Relaxed surfaces of IrSi64 (R-3m)

Miller indices refer to the conventional cell with roughly a = 15.5 Å, c = 19.0 Å. A slab's termination, or an adsorbate's site, needn't be the most stable one. Unless it was free, the lattice is the bulk crystal's, which may come from another functional.

A (10-10) slab (3 Ir and 192 Si atoms), relaxed in r2SCAN with the first 81 atoms held:
195
Lattice="15.4272 0 0 0 18.9619 0 0 0 27.6804" pbc="T T F"
Si 1.927 2.736 11.547
Si 13.5 2.736 11.547
Si 1.927 0.379 11.558
Si 5.794 0.388 11.555
Si 9.633 0.388 11.555
Si 13.5 0.379 11.558
Si 5.791 2.752 11.557
Si 9.637 2.752 11.557
Si 5.757 9.846 11.576
Si 9.671 9.846 11.576
Si 1.94 9.906 11.555
Si 13.487 9.906 11.555
Si 5.692 12.188 11.613
Si 9.735 12.188 11.613
Si 1.931 12.262 11.56
Si 13.497 12.262 11.56
Si 0 3.526 12.64
Si 0 5.868 12.566
Si 3.852 3.511 12.676
Si 11.576 3.511 12.676
Si 7.714 3.568 12.667
Si 3.874 5.868 12.663
Si 7.714 5.933 12.663
Si 11.553 5.868 12.663
Si 0 13.029 12.683
Si 3.839 13.094 12.683
Si 11.588 13.094 12.683
Si 0 15.394 12.679
Si 7.714 15.436 12.706
Si 3.862 15.451 12.67
Si 11.565 15.451 12.67
Si 7.714 13.094 12.78
Si 2.021 6.774 13.733
Si 13.406 6.774 13.733
Si 5.783 6.7 13.787
Si 9.644 6.7 13.787
Si 1.957 9.115 13.77
Si 5.774 9.056 13.792
Si 9.654 9.056 13.792
Si 13.47 9.115 13.77
Si 1.923 16.21 13.79
Si 5.786 16.226 13.799
Si 9.641 16.226 13.799
Si 13.504 16.21 13.79
Si 1.92 18.574 13.792
Si 5.786 18.583 13.789
Si 9.641 18.583 13.789
Si 13.508 18.574 13.792
Si 0 0.433 14.9
Si 3.858 0.379 14.902
Si 11.569 0.379 14.902
Si 7.714 0.453 14.88
Si 3.867 2.736 14.907
Si 11.56 2.736 14.907
Si 0 2.812 14.9
Si 7.714 2.81 14.906
Ir 0 6.321 14.9
Si 0 9.829 14.9
Si 7.714 9.832 14.894
Si 3.867 9.906 14.892
Si 11.56 9.906 14.892
Si 0 12.208 14.9
Si 7.714 12.188 14.92
Si 3.858 12.262 14.898
Si 11.569 12.262 14.898
Si 1.957 3.526 16.03
Si 13.47 3.526 16.03
Si 5.774 3.585 16.008
Si 9.654 3.585 16.008
Si 5.783 5.941 16.013
Si 9.644 5.941 16.013
Si 1.92 13.029 16.008
Si 5.786 13.02 16.011
Si 9.641 13.02 16.011
Si 13.508 13.029 16.008
Si 1.923 15.394 16.01
Si 5.786 15.377 16.001
Si 9.641 15.377 16.001
Si 13.504 15.394 16.01
Si 2.021 5.868 16.067
Si 13.406 5.868 16.067
Si 13.452 17.551 7.485
Si 7.939 12.308 7.617
Si 15.342 12.352 8.004
Si 5.925 13.486 8.02
Si 11.649 2.626 8.051
Si 3.919 2.836 8.129
Si 7.04 0.416 8.298
Si 14.742 0.318 8.449
Si 15.302 2.563 8.405
Si 12.237 9.955 8.357
Si 12.259 0.382 8.485
Si 4.65 10.064 8.479
Si 4.036 12.207 8.627
Si 4.765 0.841 8.792
Si 7.555 2.56 8.804
Si 14.509 10.387 8.794
Si 11.656 12.109 8.78
Si 6.904 10.683 8.931
Si 5.726 6.115 9.037
Si 13.426 5.945 9.062
Si 1.869 12.916 9.246
Si 9.724 15.435 9.229
Si 13.51 15.739 9.242
Si 1.913 3.395 9.275
Si 9.707 3.392 9.255
Si 13.413 3.587 9.303
Si 5.692 3.805 9.34
Si 9.611 13.109 9.268
Si 13.573 13.321 9.254
Si 6.005 15.002 9.686
Si 1.969 15.188 9.679
Si 1.85 5.702 9.785
Si 9.592 5.689 9.778
Ir 7.288 12.883 10.054
Si 15.247 6.697 10.346
Si 3.892 6.676 10.417
Si 7.565 6.722 10.385
Si 11.63 6.65 10.395
Si 11.587 9.029 10.444
Si 3.99 16.067 10.411
Si 3.864 18.456 10.444
Si 7.694 18.542 10.426
Si 3.848 9.042 10.454
Si 0.011 9.058 10.46
Si 7.732 9.107 10.473
Si 0.029 16.202 10.467
Si 7.861 16.172 10.459
Si 11.563 16.197 10.462
Si 0.025 18.529 10.534
Si 11.55 18.52 10.534
Si 3.886 6.824 17.098
Si 11.537 6.83 17.072
Si 7.738 9.105 17.122
Si 0.019 9.162 17.145
Si 3.859 16.179 17.102
Si 11.565 16.175 17.092
Si 15.419 16.192 17.111
Si 3.891 18.521 17.11
Si 11.562 18.522 17.139
Si 15.423 18.573 17.083
Si 7.705 18.87 17.069
Si 7.733 6.695 17.189
Si 3.894 9.189 17.168
Si 11.559 9.195 17.186
Si 0.017 6.773 17.299
Si 7.708 15.72 17.365
Si 1.968 0.391 18.196
Si 13.502 0.358 18.232
Si 1.964 10.019 18.246
Si 5.841 10.071 18.246
Si 5.793 0.281 18.284
Si 9.675 0.315 18.348
Si 1.818 2.74 18.293
Si 5.855 2.654 18.317
Si 9.501 2.708 18.253
Si 13.567 2.715 18.268
Si 13.533 9.932 18.277
Si 9.589 10 18.279
Si 13.372 12.287 18.287
Si 2.122 12.362 18.32
Si 9.693 12.385 18.274
Si 5.778 12.464 18.294
Si 7.77 13.677 18.743
Si 3.856 3.71 18.894
Si 11.535 3.654 18.895
Si 0.017 13.128 18.869
Ir 7.606 17.555 18.994
Si 3.897 6.024 19.332
Si 11.565 5.966 19.304
Si 11.495 15.461 19.344
Si 0.069 5.523 19.425
Si 7.637 5.641 19.396
Si 0.083 15.368 19.39
Si 3.793 15.499 19.356
Si 11.539 13.1 19.532
Si 7.7 3.317 19.607
Si 15.391 3.234 19.672
Si 3.952 13.123 19.655
Si 13.683 6.889 19.773
Si 9.493 6.916 19.878
Si 6.692 8.644 19.863
Si 1.004 8.69 19.881
Si 13.546 16.464 19.915
Si 1.035 18.082 19.902
Si 5.87 16.481 19.961
Si 1.868 6.659 20.338
Si 9.619 16.633 20.274
Si 14.14 9.031 20.389
Si 8.966 9.058 20.368
Si 14.193 18.587 20.392
Si 5.848 6.65 20.535
Si 7.786 15.26 20.504
Si 1.908 16.128 20.695
Si 9.052 18.863 20.655
